Relaxed point defects in CoSbS (Pmn21)

Each is one defect in a periodic cell, named by the atoms that it adds and removes. Nearby atoms may have rearranged, and its site needn't be the most stable one. Unless it was free, the lattice is the bulk crystal's, which may come from another functional.

Co in place of one Sb atom (Co17S16Sb15, charge +1, atomic moments summing to 2.9 μB), loosely relaxed in r2SCAN:
48
Lattice="0 -9.6875 0 7.2496 -4.8438 -5.8171 7.2496 -4.8438 5.8171" pbc="T T T"
Co 7.25 -8.632 -5.754
Co 7.249 -13.526 -5.744
Co 7.248 -11.247 -4.546
Sb 7.254 -7.421 -3.597
Co 5.462 -10.637 -2.862
Co 9.037 -10.633 -2.86
Co 9.047 -15.56 -2.845
Co 5.453 -5.881 -2.845
S 10.873 -14.308 -2.061
S 3.633 -9.459 -2.066
S 7.248 -9.468 -2.076
S 10.873 -9.46 -2.068
S 3.633 -4.62 -2.061
S 7.248 -14.461 -1.981
Sb 5.475 -11.944 -0.768
Sb 9.026 -11.944 -0.768
Sb 12.679 -16.806 -0.69
Sb 12.661 -11.911 -0.684
Sb 1.82 -7.119 -0.692
Sb 5.433 -7.094 -0.671
Sb 9.067 -7.094 -0.674
Sb 1.839 -2.224 -0.688
Co 7.249 -13.531 0.021
Co 10.844 -13.477 0.037
Co 7.25 -8.626 0.049
Co 10.866 -8.649 0.049
Co 3.656 -3.79 0.037
Co 3.634 -8.649 0.051
S 9.089 -14.76 0.844
S 5.456 -9.921 0.83
S 9.045 -9.92 0.828
S 5.411 -5.073 0.847
S 12.689 -14.708 0.88
S 1.82 -9.895 0.863
S 12.679 -9.895 0.865
S 1.81 -5.022 0.878
Sb 7.254 -12.302 2.206
Sb 10.86 -12.275 2.204
Sb 3.556 -7.438 2.22
Sb 7.255 -7.444 2.223
Sb 10.939 -7.437 2.218
Sb 3.632 -2.587 2.203
Co 9.09 -15.597 2.944
Co 5.411 -5.919 2.944
Co 5.444 -10.749 2.954
Co 9.056 -10.74 2.956
S 7.247 -14.346 3.713
S 7.247 -9.462 3.77

Co in place of one Sb atom (Co17S16Sb15, charge -3, atomic moments summing to 0.9 μB), loosely relaxed in r2SCAN:
48
Lattice="0 -9.6875 0 7.2496 -4.8438 -5.8171 7.2496 -4.8438 5.8171" pbc="T T T"
Co 7.245 -8.585 -5.745
Co 7.256 -11.168 -4.707
Sb 7.251 -7.404 -3.573
Co 9.066 -10.631 -2.86
Co 9.081 -15.611 -2.842
Co 5.448 -10.629 -2.839
Co 5.416 -5.93 -2.842
S 7.244 -14.304 -2.107
S 10.878 -14.318 -2.061
S 7.258 -9.488 -2.082
S 3.619 -4.633 -2.058
S 3.585 -9.452 -2.047
S 10.91 -9.453 -2.044
Sb 5.489 -11.965 -0.765
Sb 9.004 -11.969 -0.787
Sb 12.738 -16.858 -0.66
Sb 12.663 -11.904 -0.673
Sb 1.76 -7.166 -0.659
Sb 5.442 -7.103 -0.68
Sb 9.061 -7.101 -0.681
Sb 1.831 -2.217 -0.669
Co 10.841 -13.443 0.032
Co 3.656 -3.753 0.037
Co 7.25 -13.492 0.054
Co 3.625 -8.625 0.078
Co 7.253 -8.637 0.054
Co 10.875 -8.626 0.082
S 9.072 -14.763 0.838
S 5.443 -9.929 0.844
S 9.058 -9.937 0.841
S 5.428 -5.074 0.839
S 12.683 -14.698 0.899
S 1.786 -9.873 0.874
S 12.71 -9.878 0.874
S 1.822 -5.011 0.9
Sb 7.25 -12.304 2.2
Sb 10.853 -12.278 2.212
Sb 7.253 -7.458 2.223
Sb 3.563 -7.424 2.226
Sb 10.94 -7.429 2.231
Sb 3.641 -2.59 2.217
Co 9.068 -15.608 2.947
Co 5.435 -5.922 2.945
Co 5.453 -10.774 2.972
Co 9.045 -10.775 2.973
S 7.251 -14.378 3.721
S 7.249 -9.477 3.774
Co 7.246 -13.616 5.762

Co in place of one S atom (Co17S15Sb16, charge +1, atomic moments summing to 2.1 μB), relaxed in r2SCAN:
48
Lattice="0 -9.6875 0 7.2496 -4.8438 -5.8171 7.2496 -4.8438 5.8171" pbc="T T T"
Co 7.25 -13.522 -5.757
Co 7.249 -8.637 -5.745
Sb 7.248 -7.417 -3.592
Sb 7.25 -12.392 -3.518
Co 9.123 -15.591 -2.882
Co 5.442 -10.748 -2.857
Co 9.057 -10.748 -2.857
Co 5.376 -5.9 -2.88
Co 7.253 -14.502 -2.056
S 10.844 -14.335 -2.06
S 7.25 -9.466 -2.054
S 3.655 -4.646 -2.06
S 3.635 -9.492 -2.046
S 10.864 -9.493 -2.045
Sb 12.696 -16.786 -0.67
Sb 5.474 -11.994 -0.704
Sb 9.024 -11.995 -0.703
Sb 12.67 -11.963 -0.678
Sb 1.804 -7.099 -0.669
Sb 5.448 -7.067 -0.681
Sb 9.052 -7.066 -0.68
Sb 1.828 -2.276 -0.678
Co 10.863 -13.506 0.051
Co 3.645 -8.653 0.058
Co 10.854 -8.653 0.059
Co 7.25 -8.649 0.066
Co 3.636 -3.818 0.051
Co 7.248 -13.496 0.154
S 12.698 -14.768 0.846
S 1.854 -9.935 0.839
S 12.646 -9.935 0.84
S 1.801 -5.08 0.846
S 9.052 -14.751 0.862
S 5.441 -9.921 0.853
S 9.058 -9.921 0.854
S 5.446 -5.064 0.862
Sb 10.847 -12.336 2.216
Sb 7.249 -7.459 2.239
Sb 3.624 -7.446 2.22
Sb 10.876 -7.445 2.22
Sb 3.654 -2.65 2.216
Sb 7.25 -12.264 2.26
Co 9.059 -15.602 2.978
Co 5.416 -10.739 2.969
Co 9.083 -10.739 2.97
Co 5.438 -5.914 2.977
S 7.249 -14.329 3.768
S 7.249 -9.479 3.776

Co in place of one S atom (Co17S15Sb16, charge -1, atomic moments summing to 2.2 μB), loosely relaxed in r2SCAN:
48
Lattice="0 -9.6875 0 7.2496 -4.8438 -5.8171 7.2496 -4.8438 5.8171" pbc="T T T"
Co 7.249 -13.491 -5.788
Co 7.25 -8.625 -5.749
Sb 7.25 -7.404 -3.589
Sb 7.249 -12.426 -3.538
Co 9.122 -15.599 -2.876
Co 5.448 -10.759 -2.857
Co 9.051 -10.76 -2.856
Co 5.377 -5.912 -2.875
S 10.843 -14.326 -2.061
S 7.249 -9.477 -2.064
S 10.864 -9.492 -2.05
S 3.656 -4.639 -2.061
Co 7.25 -14.492 -2.008
S 3.635 -9.491 -2.05
Sb 12.698 -16.796 -0.671
Sb 5.492 -12.022 -0.707
Sb 9.006 -12.022 -0.706
Sb 12.662 -11.956 -0.676
Sb 1.8 -7.108 -0.67
Sb 5.445 -7.076 -0.674
Sb 9.054 -7.076 -0.674
Sb 1.837 -2.269 -0.676
Co 10.863 -13.504 0.058
Co 3.637 -8.634 0.058
Co 7.249 -8.625 0.062
Co 10.861 -8.635 0.058
Co 3.636 -3.817 0.058
Co 7.249 -13.509 0.193
S 1.837 -9.927 0.83
S 5.441 -9.921 0.839
S 9.058 -9.921 0.839
S 12.662 -9.927 0.83
S 9.045 -14.755 0.864
S 12.707 -14.772 0.851
S 1.792 -5.085 0.852
S 5.453 -5.069 0.864
Sb 10.84 -12.326 2.213
Sb 7.25 -7.451 2.24
Sb 3.622 -7.437 2.224
Sb 10.877 -7.437 2.223
Sb 3.659 -2.639 2.214
Sb 7.249 -12.254 2.256
Co 9.061 -15.608 2.974
Co 5.422 -10.743 2.976
Co 9.077 -10.744 2.976
Co 5.438 -5.921 2.973
S 7.249 -14.333 3.757
S 7.25 -9.476 3.773

Sb in place of one Co atom (Co15S16Sb17, charge +2), loosely relaxed in r2SCAN:
48
Lattice="0 -9.6875 0 7.2496 -4.8438 -5.8171 7.2496 -4.8438 5.8171" pbc="T T T"
Sb 7.253 -13.431 -5.802
Co 7.254 -8.632 -5.762
Sb 7.254 -7.437 -3.603
Sb 7.254 -12.196 -3.334
Co 9.077 -15.596 -2.866
Co 5.431 -5.908 -2.865
Co 5.408 -10.725 -2.819
Co 9.1 -10.725 -2.819
S 10.851 -14.3 -2.077
S 3.622 -9.476 -2.068
S 10.886 -9.476 -2.068
S 7.254 -9.447 -2.056
S 3.657 -4.613 -2.077
S 7.254 -14.32 -2.033
Sb 12.407 -16.623 -0.745
Sb 12.683 -11.987 -0.722
Sb 5.473 -7.089 -0.695
Sb 9.035 -7.09 -0.695
Sb 2.1 -6.935 -0.745
Sb 1.825 -2.3 -0.722
Sb 5.426 -11.924 -0.648
Sb 9.082 -11.924 -0.648
Co 10.873 -13.486 0.049
Co 7.254 -8.634 0.047
Co 3.635 -3.799 0.049
Co 7.254 -13.459 0.073
Co 3.691 -8.628 0.062
Co 10.817 -8.628 0.062
S 9.086 -14.76 0.821
S 5.448 -9.884 0.833
S 9.06 -9.884 0.833
S 5.422 -5.073 0.821
S 12.689 -14.732 0.865
S 2.026 -10.009 0.881
S 12.481 -10.009 0.882
S 1.819 -5.044 0.865
Sb 10.878 -12.302 2.206
Sb 7.254 -12.246 2.218
Sb 7.254 -7.473 2.204
Sb 3.627 -7.438 2.228
Sb 10.881 -7.438 2.228
Sb 3.63 -2.614 2.206
Co 9.072 -15.618 2.927
Co 5.417 -10.711 2.921
Co 9.091 -10.711 2.921
Co 5.435 -5.931 2.926
S 7.253 -14.47 3.498
S 7.254 -9.47 3.752

Sb in place of one S atom (Co16S15Sb17, charge +1), loosely relaxed in r2SCAN:
48
Lattice="0 -9.6875 0 7.2496 -4.8438 -5.8171 7.2496 -4.8438 5.8171" pbc="T T T"
Co 7.249 -13.47 -5.776
Co 7.249 -8.659 -5.771
Sb 7.25 -12.177 -3.665
Sb 7.25 -7.482 -3.604
Co 9.182 -15.679 -2.902
Co 5.418 -10.711 -2.859
Co 9.081 -10.71 -2.859
Co 5.317 -5.993 -2.901
S 10.864 -14.339 -2.055
S 3.635 -4.652 -2.055
Sb 7.249 -14.385 -2.031
S 3.595 -9.495 -2.037
S 7.249 -9.467 -2.045
S 10.905 -9.496 -2.037
Sb 12.682 -16.788 -0.673
Sb 12.664 -11.956 -0.683
Sb 5.449 -11.941 -0.677
Sb 9.05 -11.94 -0.677
Sb 1.816 -7.1 -0.673
Sb 5.413 -7.125 -0.685
Sb 9.086 -7.124 -0.685
Sb 1.835 -2.268 -0.683
Co 10.855 -13.543 0.046
Co 3.644 -3.856 0.046
Co 3.605 -8.65 0.082
Co 10.894 -8.65 0.082
Co 7.25 -8.633 0.065
Co 7.25 -13.477 0.189
S 12.672 -14.743 0.838
S 1.827 -5.055 0.838
S 9.045 -14.774 0.86
S 1.834 -9.949 0.867
S 5.428 -9.915 0.87
S 9.071 -9.915 0.871
S 12.665 -9.95 0.867
S 5.455 -5.087 0.859
Sb 10.811 -12.383 2.201
Sb 7.25 -7.456 2.228
Sb 3.614 -7.446 2.234
Sb 10.884 -7.446 2.234
Sb 3.687 -2.695 2.201
Sb 7.249 -12.286 2.277
Co 9.054 -15.619 2.971
Co 5.422 -10.733 2.976
Co 9.076 -10.733 2.977
Co 5.445 -5.932 2.971
S 7.249 -14.331 3.785
S 7.249 -9.474 3.775

Sb in place of one S atom (Co16S15Sb17, charge -1), loosely relaxed in r2SCAN:
48
Lattice="0 -9.6875 0 7.2496 -4.8438 -5.8171 7.2496 -4.8438 5.8171" pbc="T T T"
Co 7.249 -13.459 -5.797
Co 7.249 -8.61 -5.772
Sb 7.253 -12.167 -3.683
Sb 7.25 -7.426 -3.609
Co 9.164 -15.657 -2.907
Co 5.42 -10.707 -2.874
Co 9.08 -10.699 -2.874
Co 5.337 -5.972 -2.905
Sb 7.25 -14.364 -2.056
S 10.893 -14.328 -2.087
S 3.598 -9.476 -2.061
S 10.907 -9.477 -2.061
S 7.248 -9.447 -2.071
S 3.609 -4.638 -2.086
Sb 12.686 -16.771 -0.694
Sb 5.463 -11.935 -0.691
Sb 9.039 -11.935 -0.694
Sb 12.677 -11.937 -0.689
Sb 1.813 -7.083 -0.696
Sb 5.423 -7.095 -0.71
Sb 9.077 -7.095 -0.712
Sb 1.822 -2.249 -0.69
Co 10.85 -13.476 0.032
Co 7.25 -8.612 0.041
Co 3.651 -3.788 0.032
Co 3.614 -8.616 0.055
Co 10.886 -8.616 0.054
Co 7.251 -13.427 0.172
S 9.056 -14.752 0.849
S 12.661 -14.726 0.83
S 1.822 -9.91 0.835
S 5.435 -9.894 0.844
S 9.066 -9.894 0.841
S 12.678 -9.913 0.839
S 5.445 -5.065 0.85
S 1.838 -5.037 0.827
Sb 10.817 -12.318 2.198
Sb 3.613 -7.435 2.222
Sb 7.255 -7.435 2.211
Sb 10.878 -7.434 2.221
Sb 3.68 -2.631 2.198
Sb 7.252 -12.256 2.263
Co 9.062 -15.601 2.957
Co 5.452 -10.74 2.962
Co 9.048 -10.734 2.962
Co 5.438 -5.923 2.954
S 7.247 -14.323 3.759
S 7.248 -9.448 3.753

S in place of one Co atom (Co15S17Sb16, charge +1), loosely relaxed in r2SCAN:
48
Lattice="0 -9.6875 0 7.2496 -4.8438 -5.8171 7.2496 -4.8438 5.8171" pbc="T T T"
Co 7.254 -8.621 -5.757
S 7.255 -13.012 -5.699
Sb 7.253 -7.421 -3.602
Sb 7.253 -12.185 -3.382
Co 9.109 -15.628 -2.847
Co 5.392 -10.739 -2.847
Co 9.115 -10.74 -2.847
Co 5.399 -5.939 -2.849
S 7.254 -14.324 -2.112
S 10.872 -14.328 -2.069
S 3.613 -9.49 -2.072
S 7.254 -9.453 -2.061
S 10.895 -9.491 -2.073
S 3.637 -4.639 -2.069
Sb 12.484 -16.664 -0.712
Sb 5.407 -11.932 -0.671
Sb 9.1 -11.932 -0.671
Sb 12.692 -11.93 -0.693
Sb 5.465 -7.104 -0.694
Sb 9.042 -7.105 -0.693
Sb 2.024 -6.976 -0.713
Sb 1.816 -2.243 -0.693
Co 10.886 -13.499 0.032
Co 7.253 -13.447 0.005
Co 3.622 -3.812 0.033
Co 3.675 -8.656 0.074
Co 10.833 -8.655 0.072
Co 7.253 -8.646 0.055
S 9.078 -14.762 0.806
S 5.456 -9.9 0.838
S 9.052 -9.899 0.837
S 5.429 -5.076 0.807
S 12.69 -14.732 0.855
S 2.039 -10.014 0.893
S 12.468 -10.013 0.891
S 1.818 -5.045 0.856
Sb 7.255 -12.317 2.209
Sb 10.883 -12.308 2.193
Sb 3.655 -7.455 2.233
Sb 7.254 -7.459 2.214
Sb 10.854 -7.455 2.231
Sb 3.624 -2.621 2.193
Co 9.06 -15.609 2.918
Co 5.438 -10.756 2.931
Co 9.07 -10.753 2.93
Co 5.449 -5.922 2.919
S 7.254 -14.423 3.56
S 7.253 -9.473 3.751

S in place of one Sb atom (Co16S17Sb15, charge -1), loosely relaxed in r2SCAN:
48
Lattice="0 -9.6875 0 7.2496 -4.8438 -5.8171 7.2496 -4.8438 5.8171" pbc="T T T"
Co 7.233 -8.616 -5.773
Co 7.233 -13.325 -5.607
S 7.234 -12.17 -3.623
Sb 7.233 -7.428 -3.595
Co 5.524 -10.782 -2.957
Co 8.942 -10.783 -2.956
Co 9.081 -15.642 -2.839
Co 5.386 -5.953 -2.84
S 10.872 -14.324 -2.071
S 3.619 -9.486 -2.079
S 7.234 -9.472 -2.097
S 10.848 -9.486 -2.078
S 3.594 -4.636 -2.071
S 7.234 -4.842 -1.957
Sb 5.46 -11.995 -0.75
Sb 9.004 -11.994 -0.75
Sb 12.672 -16.759 -0.672
Sb 12.672 -11.904 -0.663
Sb 1.795 -7.072 -0.671
Sb 5.434 -7.103 -0.685
Sb 9.034 -7.103 -0.683
Sb 1.793 -2.217 -0.662
Co 10.856 -13.463 0.047
Co 3.615 -8.633 0.047
Co 7.234 -8.647 0.041
Co 10.853 -8.633 0.047
Co 3.609 -3.777 0.047
Co 7.233 -13.517 0.083
S 12.674 -14.724 0.811
S 5.427 -9.947 0.811
S 9.041 -9.947 0.811
S 1.791 -5.037 0.812
S 9.064 -14.77 0.857
S 1.801 -9.883 0.888
S 12.666 -9.882 0.888
S 5.401 -5.083 0.856
Sb 7.233 -12.298 2.223
Sb 10.845 -12.296 2.214
Sb 3.587 -7.449 2.215
Sb 7.233 -7.435 2.22
Sb 10.88 -7.447 2.214
Sb 3.623 -2.609 2.214
Co 5.429 -10.767 2.945
Co 9.038 -10.769 2.945
Co 9.064 -15.6 2.974
Co 5.401 -5.912 2.974
S 7.234 -9.462 3.74
S 7.233 -14.299 3.791

S in place of one Sb atom (Co34S35Sb33, charge +1), relaxed in r2SCAN:
102
Lattice="-10.8743 0 -5.8171 0 -4.8438 -11.6343 -7.2496 -9.6875 5.8171" pbc="T T T"
Co -9.088 -5.872 -14.478
S -14.493 -9.487 -13.712
S -10.874 -4.641 -13.705
S -7.247 -4.642 -13.699
Sb -16.306 -11.919 -12.305
Sb -12.688 -7.094 -12.315
Sb -9.07 -7.092 -12.316
Co -14.502 -8.628 -11.59
Co -10.878 -8.626 -11.586
Co -7.251 -8.621 -11.589
Co -10.875 -3.803 -11.625
Co -7.248 -3.779 -11.584
S -12.688 -9.911 -10.806
S -9.06 -9.903 -10.798
S -9.057 -5.058 -10.796
S -5.435 -5.053 -10.798
S -1.816 -5.04 -10.768
Sb -14.521 -12.307 -9.422
Sb -10.877 -12.293 -9.421
Sb -10.876 -7.447 -9.41
Sb -7.247 -7.44 -9.414
Sb -3.613 -7.433 -9.406
Sb -10.873 -2.602 -9.412
Sb -7.241 -2.597 -9.41
Co -16.436 -10.845 -8.732
Co -12.712 -10.768 -8.688
Co -9.066 -10.755 -8.676
Co -12.689 -5.92 -8.673
Co -9.064 -5.908 -8.676
Co -5.431 -5.903 -8.676
Co -1.782 -5.873 -8.659
S -10.872 -14.33 -7.893
S -14.559 -9.532 -7.912
S -10.895 -9.493 -7.895
S -7.252 -9.482 -7.895
S -10.879 -4.642 -7.888
S -7.255 -4.636 -7.885
S -3.626 -4.639 -7.879
Sb -16.321 -11.959 -6.512
Sb -12.687 -11.944 -6.511
Sb -9.067 -11.917 -6.489
Sb -12.699 -7.111 -6.51
Sb -9.066 -7.092 -6.508
Sb -5.439 -7.088 -6.508
Sb -5.438 -2.251 -6.507
Sb -9.07 -2.237 -6.494
Co -10.869 -13.472 -5.773
Co -14.521 -8.651 -5.783
Co -10.876 -8.63 -5.771
Co -7.25 -8.623 -5.775
Co -10.878 -3.776 -5.767
Co -7.257 -3.771 -5.764
Co -3.627 -3.777 -5.765
Co -7.25 -13.354 -5.598
S -16.32 -9.916 -4.978
S -12.684 -9.909 -4.988
S -9.05 -9.894 -4.998
S -5.445 -9.893 -4.997
S -12.684 -5.068 -4.983
S -9.063 -5.055 -4.981
S -1.818 -5.063 -4.977
S -5.437 -5.049 -4.979
S -9.053 -0.195 -4.953
Sb -10.851 -12.305 -3.6
S -7.25 -12.23 -3.603
Sb -14.502 -7.452 -3.604
Sb -10.859 -7.453 -3.601
Sb -3.638 -7.452 -3.597
Sb -7.251 -7.44 -3.601
Sb -10.874 -2.593 -3.595
Sb -7.26 -2.587 -3.59
Sb -3.622 -2.598 -3.59
Co -16.301 -10.752 -2.85
Co -12.658 -10.761 -2.865
Co -8.938 -10.841 -2.914
Co -12.681 -5.925 -2.865
Co -9.059 -5.908 -2.86
Co -5.438 -5.907 -2.86
Co -5.436 -1.064 -2.858
Co -1.81 -1.06 -2.847
S -14.483 -9.492 -2.078
S -10.814 -9.53 -2.094
S -7.248 -9.485 -2.076
S -10.876 -4.639 -2.074
S -7.252 -4.635 -2.074
S -3.622 -4.639 -2.067
Sb -9.054 -11.957 -0.695
Sb -12.678 -7.112 -0.697
Sb -9.057 -7.095 -0.689
Sb -5.445 -7.094 -0.689
Sb -5.438 -2.249 -0.688
Sb -1.811 -2.237 -0.677
Co -14.498 -8.631 0.042
Co -10.852 -8.649 0.035
Co -7.248 -8.634 0.058
Co -3.62 -3.774 0.055
S -12.679 -9.903 0.831
S -9.047 -9.914 0.838
S -5.434 -5.056 0.838
Sb -7.252 -7.444 2.24
Co -5.435 -5.911 2.958
S -7.247 -9.447 3.824
